Relaxed structures from a DFT study of the Frank–Shockley partial in AlN (P63mc)

They can include metastable forms and reference structures, such as a clean host or a free molecule. Learned potentials proposed many of the starting structures, and made any amorphous part.

A clean dipole's atoms and cell (178 Al and 178 N atoms), relaxed in r2SCAN:
356
Lattice="17.2804 -18.6031 -0.0001 14.9318 18.6031 0.0001 0 0 6.2138" pbc="T T T"
Al 16.509 -17.042 0.01
N 16.592 -15.122 0.01
Al 18.431 -14.492 0.01
N 13.033 -12.616 0.01
N 18.468 -12.56 0.01
Al 16.667 -12.018 0.01
Al 11.279 -11.904 0.01
Al 22.067 -11.752 0.01
N 16.698 -10.105 0.01
N 11.281 -10.016 0.01
N 22.082 -9.792 0.01
Al 13.097 -9.519 0.01
Al 18.49 -9.44 0.01
Al 23.848 -8.996 0.01
N 13.094 -7.647 0.01
N 18.499 -7.517 0.01
N 7.73 -7.171 0.01
Al 11.316 -6.974 0.01
Al 16.665 -7.048 0.01
N 23.883 -7.033 0.01
Al 22.071 -6.595 0.01
Al 5.976 -6.329 0.01
N 16.621 -5.167 0.01
N 11.281 -5.134 0.01
Al 13.052 -4.606 0.01
N 22.068 -4.627 0.01
Al 18.372 -4.512 0.01
N 5.957 -4.449 0.01
Al 7.783 -4.158 0.01
N 27.471 -4.181 0.01
Al 23.856 -3.821 0.01
Al 29.304 -3.525 0.01
N 12.986 -2.756 0.01
N 18.233 -2.653 0.01
N 7.794 -2.324 0.01
Al 11.196 -2.148 0.01
Al 16.382 -2.149 0.01
N 23.81 -1.812 0.01
Al 21.93 -1.621 0.01
N 29.362 -1.596 0.01
N 2.677 -1.546 0.01
Al 0.889 -0.951 0.01
Al 6.395 -1.036 0.01
Al 27.553 -1.031 0.01
N 10.944 -0.316 0.01
N 16.094 -0.295 0.01
N 21.462 0.234 0.01
Al 12.631 0.289 0.01
Al 17.798 0.338 0.01
N 27.713 0.916 0.01
N 1.034 0.986 0.01
N 6.637 1.068 0.01
N 22.341 1.516 0.01
Al 25.947 1.557 0.01
Al 4.806 1.66 0.01
N 12.297 2.136 0.01
N 17.503 2.181 0.01
Al 10.405 2.491 0.01
Al 20.814 2.682 0.01
Al 15.717 2.784 0.01
N 26.066 3.506 0.01
N 4.799 3.625 0.01
Al 27.905 4.074 0.01
Al 6.594 4.397 0.01
N 10.258 4.362 0.01
N 20.849 4.484 0.01
N 15.584 4.643 0.01
Al 22.675 4.682 0.01
Al 12.001 5.078 0.01
Al 17.337 5.224 0.01
N 6.593 6.381 0.01
N 22.692 6.542 0.01
N 11.959 6.97 0.01
N 17.323 7.074 0.01
Al 20.906 7.348 0.01
Al 10.121 7.366 0.01
Al 15.533 7.684 0.01
N 20.874 9.206 0.01
N 10.141 9.309 0.01
N 15.534 9.563 0.01
Al 22.683 9.577 0.01
Al 11.923 10.031 0.01
Al 17.341 10.111 0.01
N 11.961 11.959 0.01
N 17.374 12.005 0.01
Al 10.159 12.471 0.01
Al 15.594 12.628 0.01
N 15.655 14.54 0.01
Al 17.49 15.129 0.01
N 19.34 -15.065 1.563
Al 15.691 -14.541 1.563
N 15.745 -12.625 1.563
N 21.183 -12.441 1.563
Al 13.957 -12.033 1.563
Al 19.379 -11.923 1.563
N 13.983 -10.136 1.563
N 19.403 -9.984 1.563
Al 15.786 -9.543 1.563
Al 10.425 -9.327 1.563
Al 21.183 -9.248 1.563
N 15.786 -7.652 1.563
N 10.41 -7.471 1.563
N 21.208 -7.294 1.563
Al 13.981 -7.077 1.563
Al 19.38 -6.873 1.563
N 26.554 -6.805 1.563
Al 8.633 -6.712 1.563
Al 24.749 -6.33 1.563
N 13.939 -5.212 1.563
N 19.356 -4.957 1.563
N 8.6 -4.865 1.563
Al 15.695 -4.614 1.563
Al 10.418 -4.516 1.563
N 24.762 -4.36 1.563
Al 21.102 -4.177 1.563
Al 5.247 -3.604 1.563
Al 26.563 -3.609 1.563
N 15.583 -2.751 1.563
N 10.407 -2.703 1.563
Al 13.773 -2.16 1.563
N 20.989 -2.236 1.563
Al 19.046 -2.055 1.563
Al 8.669 -1.889 1.563
N 26.573 -1.651 1.563
N 5.392 -1.619 1.563
Al 24.752 -1.084 1.563
Al 30.332 -0.989 1.563
Al 3.645 -0.939 1.563
N 13.51 -0.306 1.563
N 18.703 -0.231 1.563
Al 9.96 0.101 1.563
Al 15.216 0.313 1.563
Al 20.392 0.417 1.563
N 24.966 0.938 1.563
N 30.472 0.946 1.563
N 3.821 1.017 1.563
Al 28.678 1.535 1.563
Al 2.008 1.606 1.563
Al 7.594 1.793 1.563
N 9.537 1.9 1.563
Al 23.35 1.891 1.563
N 14.93 2.173 1.563
N 20.027 2.21 1.563
Al 13.108 2.735 1.563
Al 18.269 2.783 1.563
N 28.783 3.457 1.563
N 23.416 3.813 1.563
N 7.503 3.864 1.563
Al 3.89 4.202 1.563
Al 25.255 4.241 1.563
N 12.947 4.594 1.563
N 18.2 4.623 1.563
Al 9.266 4.734 1.563
Al 19.988 5.074 1.563
Al 14.691 5.223 1.563
N 25.295 6.145 1.563
N 9.258 6.689 1.563
N 19.99 6.908 1.563
Al 23.583 7.028 1.563
Al 7.445 7.105 1.563
N 14.655 7.095 1.563
Al 12.831 7.592 1.563
Al 18.214 7.605 1.563
N 23.541 8.889 1.563
N 7.463 9.067 1.563
N 12.84 9.496 1.563
N 18.202 9.467 1.563
Al 9.236 9.846 1.563
Al 20.02 9.884 1.563
Al 14.634 10.134 1.563
N 20.02 11.755 1.563
N 14.671 12.037 1.563
Al 12.873 12.583 1.563
Al 18.297 12.572 1.563
N 12.927 14.507 1.563
N 18.342 14.488 1.563
Al 14.765 15.128 1.563
N 14.854 17.05 1.563
Al 16.509 -17.042 3.117
N 16.592 -15.122 3.117
Al 18.431 -14.492 3.117
N 13.033 -12.616 3.117
N 18.468 -12.56 3.117
Al 16.667 -12.018 3.117
Al 11.279 -11.904 3.117
Al 22.067 -11.752 3.117
N 16.698 -10.105 3.117
N 11.281 -10.016 3.117
N 22.082 -9.793 3.117
Al 13.097 -9.519 3.117
Al 18.49 -9.44 3.117
Al 23.848 -8.996 3.117
N 13.094 -7.647 3.117
N 18.499 -7.517 3.117
N 7.73 -7.171 3.117
Al 11.316 -6.974 3.117
Al 16.665 -7.048 3.117
N 23.883 -7.033 3.117
Al 22.071 -6.595 3.117
Al 5.976 -6.329 3.117
N 16.621 -5.167 3.117
N 11.281 -5.134 3.117
Al 13.052 -4.606 3.117
N 22.068 -4.627 3.117
Al 18.372 -4.512 3.117
N 5.957 -4.449 3.117
Al 7.783 -4.158 3.117
N 27.471 -4.181 3.117
Al 23.856 -3.821 3.117
Al 29.304 -3.525 3.117
N 12.986 -2.756 3.117
N 18.233 -2.653 3.117
N 7.794 -2.324 3.117
Al 11.196 -2.148 3.117
Al 16.382 -2.149 3.117
N 23.81 -1.812 3.117
Al 21.93 -1.621 3.117
N 29.362 -1.596 3.117
N 2.677 -1.546 3.117
Al 0.889 -0.951 3.117
Al 6.395 -1.036 3.117
Al 27.553 -1.031 3.117
N 10.944 -0.316 3.117
N 16.094 -0.295 3.117
N 21.462 0.234 3.117
Al 12.631 0.289 3.117
Al 17.798 0.338 3.117
N 27.713 0.916 3.117
N 1.034 0.986 3.117
N 6.637 1.068 3.117
N 22.341 1.516 3.117
Al 25.947 1.557 3.117
Al 4.806 1.66 3.117
N 12.297 2.136 3.117
N 17.503 2.181 3.117
Al 10.405 2.491 3.117
Al 20.814 2.682 3.117
Al 15.717 2.784 3.117
N 26.066 3.506 3.117
N 4.799 3.625 3.117
Al 27.905 4.074 3.117
Al 6.594 4.397 3.117
N 10.258 4.362 3.117
N 20.849 4.484 3.117
N 15.584 4.643 3.117
Al 22.675 4.682 3.117
Al 12.001 5.078 3.117
Al 17.337 5.224 3.117
N 6.593 6.381 3.117
N 22.692 6.542 3.117
N 11.959 6.97 3.117
N 17.323 7.074 3.117
Al 20.906 7.348 3.117
Al 10.121 7.366 3.117
Al 15.533 7.684 3.117
N 20.874 9.206 3.117
N 10.141 9.309 3.117
N 15.534 9.563 3.117
Al 22.683 9.577 3.117
Al 11.923 10.031 3.117
Al 17.341 10.111 3.117
N 11.961 11.959 3.117
N 17.374 12.005 3.117
Al 10.159 12.471 3.117
Al 15.594 12.628 3.117
N 15.655 14.54 3.117
Al 17.49 15.129 3.117
N 19.34 -15.065 4.67
Al 15.691 -14.541 4.67
N 15.745 -12.625 4.67
N 21.183 -12.441 4.67
Al 13.957 -12.033 4.67
Al 19.379 -11.923 4.67
N 13.983 -10.136 4.67
N 19.403 -9.984 4.67
Al 15.786 -9.543 4.67
Al 10.425 -9.327 4.67
Al 21.183 -9.248 4.67
N 15.786 -7.652 4.67
N 10.41 -7.471 4.67
N 21.208 -7.294 4.67
Al 13.981 -7.077 4.67
Al 19.38 -6.873 4.67
N 26.554 -6.805 4.67
Al 8.633 -6.712 4.67
Al 24.749 -6.33 4.67
N 13.939 -5.212 4.67
N 19.356 -4.957 4.67
N 8.6 -4.865 4.67
Al 15.695 -4.614 4.67
Al 10.418 -4.516 4.67
N 24.762 -4.36 4.67
Al 21.102 -4.177 4.67
Al 5.247 -3.604 4.67
Al 26.563 -3.609 4.67
N 15.583 -2.751 4.67
N 10.407 -2.703 4.67
Al 13.773 -2.16 4.67
N 20.989 -2.236 4.67
Al 19.046 -2.055 4.67
Al 8.669 -1.889 4.67
N 26.573 -1.651 4.67
N 5.392 -1.619 4.67
Al 24.752 -1.084 4.67
Al 30.332 -0.989 4.67
Al 3.645 -0.939 4.67
N 13.51 -0.306 4.67
N 18.703 -0.231 4.67
Al 9.96 0.101 4.67
Al 15.216 0.313 4.67
Al 20.392 0.417 4.67
N 24.966 0.938 4.67
N 30.472 0.946 4.67
N 3.821 1.017 4.67
Al 28.678 1.535 4.67
Al 2.008 1.606 4.67
Al 7.594 1.793 4.67
N 9.537 1.9 4.67
Al 23.35 1.891 4.67
N 14.93 2.173 4.67
N 20.027 2.21 4.67
Al 13.108 2.735 4.67
Al 18.269 2.783 4.67
N 28.783 3.457 4.67
N 23.416 3.813 4.67
N 7.503 3.864 4.67
Al 3.89 4.202 4.67
Al 25.255 4.241 4.67
N 12.947 4.594 4.67
N 18.2 4.623 4.67
Al 9.266 4.734 4.67
Al 19.988 5.074 4.67
Al 14.691 5.223 4.67
N 25.295 6.145 4.67
N 9.258 6.689 4.67
N 19.99 6.908 4.67
Al 23.583 7.028 4.67
Al 7.445 7.105 4.67
N 14.655 7.095 4.67
Al 12.831 7.592 4.67
Al 18.214 7.605 4.67
N 23.541 8.889 4.67
N 7.463 9.067 4.67
N 12.84 9.496 4.67
N 18.202 9.467 4.67
Al 9.236 9.846 4.67
Al 20.02 9.884 4.67
Al 14.634 10.134 4.67
N 20.02 11.755 4.67
N 14.671 12.037 4.67
Al 12.873 12.583 4.67
Al 18.297 12.572 4.67
N 12.927 14.507 4.67
N 18.342 14.488 4.67
Al 14.765 15.128 4.67
N 14.854 17.05 4.67
